Relaxed point defects in WN2 (P6422)

Each is one defect in a periodic cell, named by the atoms that it adds and removes. Nearby atoms may have rearranged, and its site needn't be the most stable one. Unless it was free, the lattice is the bulk crystal's, which may come from another functional.

One interstitial H atom (HN24W12), relaxed in r2SCAN with the lattice free:
37
Lattice="5.7626 0.0014 6.3376 5.7977 0.0478 -6.3695 -17.2973 9.9646 0.0112" pbc="T T T"
N 3.659 1.253 -5.29
N -9.239 8.69 -5.31
N -0.802 3.947 -5.231
N -4.761 6.008 -5.229
N 0.052 1.996 -3.11
N -5.563 7.953 -3.084
N -8.405 7.006 -2.977
N 2.912 2.882 -2.907
W -6.972 7.568 -1.959
W 1.42 2.333 -1.935
N 7.527 1.002 -1.289
N -0.86 6.018 -1.206
N -13.096 8.909 -1.22
N -4.654 3.868 -1.144
N 1.838 0.8 -1.024
N -7.455 9.071 -1.006
N -6.501 6.215 -0.796
N 0.89 3.639 -0.729
W 8.574 0.061 -0.084
W -14.184 9.837 -0.051
W -5.505 4.941 0.082
W -0.089 4.976 0.054
N 4.119 1.054 0.929
N -9.749 8.865 0.925
N -1.539 4.226 1.115
H -2.428 4.758 1.09
N -4.205 5.76 1.131
W 4.453 2.461 2.074
W -3.976 7.309 2.131
W -10.035 7.462 2.089
W -1.632 2.591 2.165
N -0.003 2.238 2.903
N -8.481 7.101 3.023
N -5.543 7.753 2.995
N 2.944 2.833 3.067
W 1.444 2.458 4.06
W -7.006 7.442 4.062
